Relaxed surfaces of SnAl2Se4 (Cccm)

Miller indices refer to the conventional cell with roughly a = 6.2 Å, b = 10.7 Å, c = 10.7 Å. A slab's termination, or an adsorbate's site, needn't be the most stable one. Unless it was free, the lattice is the bulk crystal's, which may come from another functional.

A (011) slab (12 Al, 24 Se and 6 Sn atoms), relaxed in r2SCAN+rVV10 with the first 14 atoms held:
42
Lattice="6.202 0 0 0 15.1539 0 0 0 24.4482" pbc="T T F"
Se 4.651 4.368 10.928
Se 1.45 6.952 10.935
Se 4.651 11.945 10.928
Se 1.651 14.529 10.935
Al 3.11 5.748 12.143
Al 6.193 13.325 12.143
Sn 3.101 1.879 12.224
Sn 0 9.456 12.224
Al 6.193 5.586 12.305
Al 3.11 13.163 12.305
Se 1.651 4.382 13.513
Se 4.651 6.966 13.52
Se 1.45 11.959 13.513
Se 4.651 14.543 13.52
Se 1.714 0.5 7.103
Se 4.852 3.16 7.05
Se 1.387 8.077 7.103
Se 4.451 10.737 7.05
Al 0.1 1.794 8.334
Al 3.217 1.989 8.268
Al 3.001 9.371 8.334
Al 6.086 9.566 8.268
Sn 0.059 5.933 8.657
Sn 3.042 13.51 8.657
Se 4.653 0.57 9.665
Se 1.616 3.124 9.683
Se 4.65 8.147 9.665
Se 1.485 10.701 9.683
Se 1.616 0.634 14.765
Se 4.653 3.188 14.784
Se 1.485 8.211 14.765
Se 4.65 10.765 14.784
Sn 3.042 5.401 15.791
Sn 0.059 12.978 15.791
Al 0.1 1.963 16.114
Al 3.001 9.54 16.114
Al 3.217 1.769 16.18
Al 6.086 9.346 16.18
Se 1.714 3.257 17.345
Se 1.387 10.834 17.345
Se 4.852 0.597 17.398
Se 4.451 8.174 17.398

A (010) slab (16 Al, 32 Se and 8 Sn atoms), relaxed in r2SCAN+rVV10 with the first 12 atoms held:
56
Lattice="10.7301 0 0 0 12.4039 0 0 0 24.9808" pbc="T T F"
Se 5.365 1.651 11.635
Se 0 4.551 11.635
Se 5.365 7.853 11.635
Se 0 10.753 11.635
Sn 2.683 3.101 12.49
Sn 8.048 3.101 12.49
Sn 2.683 9.303 12.49
Sn 8.048 9.303 12.49
Se 0 1.651 13.345
Se 5.365 4.551 13.345
Se 0 7.853 13.345
Se 5.365 10.753 13.345
Sn 2.683 0 7.74
Sn 8.048 6.202 7.74
Se 5.346 1.408 7.954
Se 10.711 4.794 7.954
Se 5.384 7.61 7.954
Se 0.019 10.996 7.954
Al 5.242 3.047 9.665
Al 10.607 3.155 9.665
Al 5.489 9.249 9.665
Al 0.124 9.357 9.665
Se 1.7 1.503 9.833
Se 7.065 4.699 9.833
Se 9.03 7.705 9.833
Se 3.665 10.901 9.833
Al 5.576 0.016 9.904
Se 8.8 1.624 9.857
Se 3.435 4.578 9.857
Al 0.211 6.186 9.904
Al 5.154 6.218 9.904
Se 1.93 7.826 9.857
Se 7.296 10.78 9.857
Al 10.519 12.388 9.904
Al 10.519 0.016 15.077
Se 3.665 1.503 15.148
Se 7.296 1.624 15.124
Se 1.93 4.578 15.124
Se 9.03 4.699 15.148
Al 0.211 6.218 15.077
Al 5.154 6.186 15.077
Se 7.065 7.705 15.148
Se 3.435 7.826 15.124
Se 8.8 10.78 15.124
Se 1.7 10.901 15.148
Al 5.576 12.388 15.077
Al 0.124 3.047 15.316
Al 5.489 3.155 15.316
Al 10.607 9.249 15.316
Al 5.242 9.357 15.316
Se 0.019 1.408 17.027
Se 5.384 4.794 17.027
Se 10.711 7.61 17.027
Se 5.346 10.996 17.027
Sn 2.683 0 17.241
Sn 8.048 6.202 17.241

A (132) slab (16 Al, 32 Se and 8 Sn atoms), relaxed in r2SCAN+rVV10 with the first 22 atoms held:
56
Lattice="10.7318 0 0 -0.0207 12.3846 0 0 0 25.1377" pbc="T T F"
Al 3.936 3.426 10.642
Al 9.307 9.614 10.649
Se 2.657 5.45 10.806
Se 3.652 9.271 11.245
Se 7.018 9.289 11.214
Se 8.033 0.726 11.653
Al 6.754 2.749 11.817
Al 1.363 8.946 11.809
Se 10.701 10.87 12.146
Se 0.81 2.357 12.498
Se 4.525 2.275 12.64
Sn 10.711 5.412 12.569
Sn 5.335 11.604 12.569
Se 5.345 6.147 12.992
Al 9.313 1.883 13.321
Al 3.952 8.07 13.328
Se 8.033 3.906 13.485
Se 1.663 7.745 13.893
Se 9.028 7.727 13.924
Se 2.657 11.567 14.332
Al 1.398 1.205 14.496
Al 6.739 7.402 14.488
Se 0.939 5.483 7.149
Sn 0.017 8.822 7.64
Se 5.221 9.048 7.726
Se 7.985 6.934 7.783
Al 9.637 5.43 8.25
Se 1.626 10.981 8.356
Se 8.963 10.825 8.544
Se 2.617 2.208 9.007
Al 3.791 10.474 8.958
Al 6.678 10.378 9.087
Al 1.398 4.264 9.151
Se 5.247 12.229 9.6
Sn 5.985 6.834 9.664
Se 6.136 3.799 9.756
Se 9.844 3.851 9.935
Sn 0.359 0.748 10.063
Se 10.706 7.708 10.264
Se 5.34 9.308 14.873
Sn 4.976 3.884 15.074
Se 6.222 0.781 15.202
Se 9.93 0.833 15.382
Se 0.067 4.787 15.537
Sn 10.061 10.182 15.474
Al 3.937 0.368 15.987
Se 2.718 2.424 16.131
Al 9.368 6.639 16.051
Al 1.523 6.542 16.18
Se 7.083 6.192 16.594
Se 3.688 6.035 16.782
Al 6.409 11.586 16.888
Se 0.094 7.968 17.412
Se 8.061 10.082 17.354
Sn 5.298 8.195 17.497
Se 4.376 11.534 17.988

A (100) slab (16 Al, 32 Se and 8 Sn atoms), relaxed in r2SCAN+rVV10 with the first 22 atoms held:
56
Lattice="10.7008 0 0 0 10.7301 0 0 0 26.6839" pbc="T T F"
Se 4.495 0 11.691
Se 6.205 5.365 11.691
Se 8.026 1.835 11.791
Se 2.675 3.53 11.791
Se 2.675 7.2 11.791
Se 8.026 8.895 11.791
Se 0.855 0 11.892
Se 9.846 5.365 11.892
Al 7.911 0 13.333
Sn 0 2.683 13.342
Al 2.79 5.365 13.333
Sn 0 8.048 13.342
Al 2.79 0 13.351
Al 7.911 5.365 13.351
Se 9.846 0 14.792
Se 0.855 5.365 14.792
Se 2.675 1.835 14.892
Se 8.026 3.53 14.892
Se 8.026 7.2 14.892
Se 2.675 8.895 14.892
Se 6.205 0 14.993
Se 4.495 5.365 14.993
Sn 0 8.048 7.645
Se 0.862 5.434 8.543
Se 9.839 10.662 8.543
Se 4.409 5.579 8.561
Se 6.292 10.516 8.561
Se 2.708 1.874 8.705
Se 7.993 3.492 8.705
Se 8.145 7.151 8.768
Se 2.555 8.945 8.768
Al 4.06 0.045 9.24
Al 6.641 5.32 9.24
Al 1.281 0.146 9.549
Al 9.42 5.219 9.549
Al 2.63 5.385 10.186
Al 8.071 10.711 10.186
Sn 5.35 8.048 10.602
Sn 5.35 2.683 10.661
Sn 5.35 8.048 16.023
Sn 5.35 2.683 16.082
Al 2.63 0.02 16.498
Al 8.071 5.345 16.498
Al 1.281 5.512 17.135
Al 9.42 10.584 17.135
Al 4.06 5.41 17.444
Al 6.641 10.685 17.444
Se 8.145 1.786 17.916
Se 2.555 3.58 17.916
Se 2.708 7.239 17.979
Se 7.993 8.857 17.979
Se 0.862 0.068 18.141
Se 4.409 0.214 18.123
Se 6.292 5.151 18.123
Se 9.839 5.297 18.141
Sn 0 2.683 19.039

A (203) slab (20 Al, 40 Se and 10 Sn atoms), relaxed in r2SCAN+rVV10 with the first 22 atoms held:
70
Lattice="10.7008 0 0 5.3504 14.2014 0 0 0 26.1466" pbc="T T F"
Sn 10.701 6.09 11.316
Se 6.205 9.198 11.826
Al 2.561 2.037 11.895
Al 8.14 2.026 11.908
Se 2.675 4.433 11.932
Se 13.376 13.831 11.871
Se 9.846 9.066 11.978
Sn 5.35 12.175 12.488
Se 4.495 1.081 12.998
Se 8.026 5.714 13.043
Se 0.855 0.95 13.149
Al 7.911 8.111 13.08
Al 13.491 8.122 13.067
Se 13.376 10.518 13.104
Sn 5.35 4.058 13.659
Al 7.911 0.006 14.238
Se 11.556 7.166 14.169
Se 8.026 11.799 14.214
Se 8.026 2.402 14.275
Se 4.495 7.035 14.321
Al 8.14 14.196 14.251
Sn 10.701 10.143 14.831
Se 6.089 13.183 6.944
Se 8.043 3.59 7.125
Sn 10.27 1.189 7.882
Se 7.716 0.285 8.075
Se 4.461 5.083 8.138
Se 7.811 9.779 8.372
Se 11.6 5.357 8.502
Al 6.624 11.851 8.713
Al 6.562 4.322 8.821
Al 9.483 4.366 8.784
Al 13.246 12.413 8.962
Sn 5.813 7.926 9.249
Se 11.444 11.063 9.438
Se 2.68 1.699 9.508
Al 2.768 4.147 9.509
Se 7.93 6.172 9.649
Se 4.37 11.11 9.651
Sn 5.183 0.41 10.217
Se 9.975 2.984 10.723
Se 13.374 7.672 10.731
Al 8.164 10.185 10.715
Se 7.752 12.551 10.726
Se 6.184 2.927 10.797
Al 13.062 10.014 10.791
Se 15.218 13.305 15.349
Se 2.949 3.682 15.421
Al 2.536 6.048 15.432
Al 8.339 6.219 15.356
Se 8.028 8.561 15.416
Se 11.427 13.249 15.424
Sn 10.868 1.622 15.929
Se 6.331 5.123 16.495
Se 13.471 10.061 16.498
Se 2.671 0.333 16.639
Al 7.933 12.085 16.637
Se 9.957 5.17 16.709
Sn 4.888 8.306 16.898
Al 8.156 3.82 17.185
Al 14.84 11.91 17.325
Al 4.076 4.382 17.433
Al 11.919 11.867 17.362
Se 9.801 10.876 17.644
Se 2.89 6.454 17.775
Se 6.239 11.149 18.009
Se 8.335 1.746 18.072
Sn 5.781 0.843 18.265
Se 13.358 12.643 19.022
Se 4.612 3.05 19.203

A (133) slab (20 Al, 40 Se and 10 Sn atoms), relaxed in r2SCAN+rVV10 with the first 24 atoms held:
70
Lattice="10.7318 0 0 -5.3969 14.1838 0 0 0 26.0364" pbc="T T F"
Al 1.342 13.732 11.185
Al -1.44 6.51 11.336
Sn -0.041 10.118 11.264
Se 2.657 3.667 11.818
Se 5.325 10.759 11.818
Se 5.345 1.374 11.879
Se -2.719 8.466 11.879
Sn -0.021 2.015 12.433
Al 1.378 5.623 12.362
Al 3.931 12.585 12.512
Se 6.166 5.109 12.956
Se -1.725 12.135 13.032
Se 1.642 12.159 13.004
Se -0.852 5.002 13.08
Al -4.014 11.71 13.525
Sn 5.335 8.096 13.603
Al 3.936 4.488 13.675
Se 8.033 1.645 14.157
Se 2.657 6.443 14.218
Se -0.031 8.737 14.157
Se 5.325 13.535 14.218
Al 6.754 3.601 14.701
Sn -0.041 14.177 14.773
Al -1.425 10.563 14.851
Se 2.814 7.794 6.978
Se 0.043 0.446 7.286
Al 1.501 9.417 7.92
Se 7.048 1.904 8.042
Sn -0.167 6.552 8.073
Se -0.769 9.24 8.12
Se 6.338 9.372 8.185
Se 3.678 1.848 8.28
Al 9.24 1.666 8.607
Al 4.149 8.611 8.807
Al 1.421 1.508 8.929
Sn 5.453 12.098 9.193
Se 8.118 5.842 9.338
Se 2.787 10.548 9.488
Se -0.006 12.653 9.532
Se -0.068 3.23 9.693
Sn 5.618 3.393 9.759
Al 6.783 7.79 9.923
Al 4.013 0.309 10.105
Se 4.601 7.075 10.543
Se 0.823 7.175 10.619
Se -3.645 14.089 10.743
Se 3.625 14.161 10.686
Se 3.562 10.205 15.293
Se 4.491 2.935 15.417
Se -3.707 10.133 15.351
Se 0.713 3.036 15.493
Al 1.301 9.802 15.931
Al 9.263 2.321 16.114
Sn -0.304 6.717 16.278
Se 5.383 6.88 16.343
Se -0.077 11.641 16.504
Se -2.869 13.747 16.548
Se 7.929 4.269 16.699
Sn 5.196 12.197 16.843
Al 3.893 8.603 17.107
Al 1.165 1.5 17.229
Al 6.806 8.445 17.429
Se 1.636 8.263 17.757
Se 9.708 0.739 17.851
Se 6.083 0.871 17.917
Sn 5.481 3.559 17.964
Se -1.734 8.206 17.994
Al 3.813 0.694 18.117
Se 5.271 9.665 18.75
Se 2.5 2.317 19.059
